Relaxed point defects in CdMg3Te4 (P63/mmc)

Each is one defect in a periodic cell, named by the atoms that it adds and removes. Nearby atoms may have rearranged, and its site needn't be the most stable one. Unless it was free, the lattice is the bulk crystal's, which may come from another functional.

One interstitial H atom (Cd6HMg18Te24, charge +1), loosely relaxed in r2SCAN+rVV10:
49
Lattice="8.4438 0 -6.8827 -4.2219 7.3125 -6.8827 4.2219 7.3125 6.8827" pbc="T T T"
Mg 6.348 10.972 -10.272
Cd 4.224 7.062 -10.119
Te 4.154 4.704 -8.558
Te 2.071 8.587 -8.634
Te 6.307 8.558 -8.637
Mg 6.258 3.723 -6.927
Mg 8.409 7.332 -6.902
Mg -0.007 7.354 -6.897
Mg 6.32 10.979 -6.866
Cd 4.166 7.325 -6.828
H 8.092 1.127 -5.152
Te 8.389 2.82 -5.169
Te -2.111 6.106 -5.18
Te 2.035 6.092 -5.172
Te 6.361 6.107 -5.175
Te 8.43 9.745 -5.16
Te -0.004 9.767 -5.177
Te 4.219 9.855 -5.172
Te 4.217 2.458 -5.138
Te 6.324 13.419 -5.149
Mg 2.075 3.674 -3.455
Mg -0.022 7.344 -3.452
Mg 2.147 10.967 -3.461
Mg 10.526 10.975 -3.451
Mg 4.209 0.031 -3.435
Mg 6.241 3.74 -3.383
Cd 4.183 7.348 -3.44
Mg 8.427 7.34 -3.418
Mg 6.297 10.954 -3.44
Te -0.05 4.914 -1.762
Te -0.003 12.013 -1.766
Te 2.107 1.266 -1.708
Te 4.192 4.836 -1.724
Te 8.427 4.917 -1.689
Te 2.041 8.561 -1.714
Te 6.331 8.562 -1.716
Te 10.522 8.563 -1.682
Te 4.194 12.202 -1.717
Cd 0.01 14.398 -0.214
Mg 2.171 3.666 -0.077
Mg 6.32 3.685 0.003
Cd 4.199 7.316 -0.01
Mg 8.431 7.358 0.008
Mg 2.108 10.957 0.014
Mg 6.252 10.95 0.029
Te 2.013 6.044 1.722
Te 6.384 6.091 1.73
Te 4.185 9.821 1.738
Cd 4.189 7.28 3.372

One interstitial H atom (Cd6HMg18Te24, charge -1), loosely relaxed in r2SCAN+rVV10:
49
Lattice="8.4438 0 -6.8827 -4.2219 7.3125 -6.8827 4.2219 7.3125 6.8827" pbc="T T T"
Cd 4.286 7.298 -13.612
H 4.848 6.487 -10.565
Mg 6.292 3.743 -10.327
Cd 3.882 7.86 -10.236
Te 6.437 8.599 -8.585
Te 4.185 4.741 -8.478
Te 1.917 8.67 -8.52
Cd 4.251 7.304 -7.017
Mg 6.299 3.671 -6.9
Mg 0.029 7.215 -6.946
Mg 6.38 10.989 -6.933
Te -1.9 6.007 -5.37
Te 8.479 2.632 -5.266
Te 6.264 13.385 -5.267
Te 2.098 6.073 -5.162
Te 6.42 6.113 -5.19
Te 0.025 9.763 -5.215
Te 4.262 9.837 -5.227
Te 8.508 9.806 -5.173
Te 4.262 2.409 -5.121
Mg 2.128 3.663 -3.46
Mg 6.32 3.753 -3.489
Mg -0.046 7.295 -3.495
Mg 8.475 7.346 -3.473
Cd 4.232 7.364 -3.526
Mg -2.041 10.965 -3.484
Mg 2.122 10.98 -3.503
Mg 6.406 11.029 -3.487
Te 2.148 1.247 -1.751
Te 4.228 4.87 -1.751
Te 8.442 4.86 -1.808
Te 2.05 8.574 -1.777
Te 6.385 8.554 -1.759
Te 0.022 12.142 -1.791
Te 4.279 12.145 -1.833
Te -0.008 4.895 -1.748
Te 10.504 8.578 -1.733
Mg 2.174 3.692 -0.067
Mg 8.456 7.285 -0.055
Mg 2.176 10.968 -0.088
Mg 6.361 3.757 -0.001
Mg 0.027 7.348 -0.019
Cd 4.221 7.37 -0.029
Mg 6.373 10.922 0.022
Te 2.102 6.104 1.683
Te 6.386 6.101 1.684
Te 4.241 9.831 1.703
Mg 8.436 7.306 3.4
Cd 4.207 7.358 3.497

One interstitial H atom (Cd6HMg18Te24, atomic moments summing to 0.5 μB), loosely relaxed in r2SCAN+rVV10:
49
Lattice="8.4438 0 -6.8827 -4.2219 7.3125 -6.8827 4.2219 7.3125 6.8827" pbc="T T T"
H 5.235 6.723 -11.123
Cd 3.907 7.519 -10.085
Te 4.224 4.815 -8.594
Te 6.394 8.57 -8.602
Te 1.939 8.686 -8.547
Mg 2.139 3.675 -6.907
Mg 6.345 3.668 -6.899
Cd 4.266 7.324 -6.885
Mg 0.019 7.385 -6.926
Mg 6.347 10.983 -6.912
Te -1.889 5.979 -5.299
Te 4.239 2.458 -5.172
Te 8.463 2.516 -5.211
Te 2.089 6.105 -5.191
Te 6.421 6.081 -5.188
Te 0.012 9.786 -5.185
Te 4.245 9.845 -5.186
Te 8.472 9.783 -5.171
Te 6.302 13.408 -5.208
Mg 4.215 0.027 -3.473
Mg 2.115 3.68 -3.47
Mg 6.339 3.71 -3.482
Mg 0.02 7.333 -3.451
Cd 4.257 7.326 -3.486
Mg 8.451 7.331 -3.46
Mg 2.127 10.994 -3.467
Mg 6.346 11.019 -3.46
Te 0.009 4.892 -1.751
Te 8.435 4.883 -1.757
Te 2.057 8.561 -1.769
Te -0.003 12.134 -1.76
Te 2.138 1.261 -1.75
Te 4.219 4.845 -1.743
Te 6.376 8.568 -1.747
Te 10.485 8.576 -1.741
Te 4.223 12.207 -1.744
Mg 2.086 10.882 -0.08
Mg 2.107 3.684 -0.032
Mg 6.351 3.756 0.014
Mg 0.018 7.345 -0.012
Cd 4.233 7.329 -0.03
Mg 8.447 7.321 -0.021
Te 2.084 6.098 1.701
Te 6.393 6.099 1.711
Te 4.233 9.83 1.683
Mg 2.107 3.655 3.411
Cd 4.21 7.34 3.429
Mg 2.129 10.951 3.445
Cd 4.213 7.328 6.862
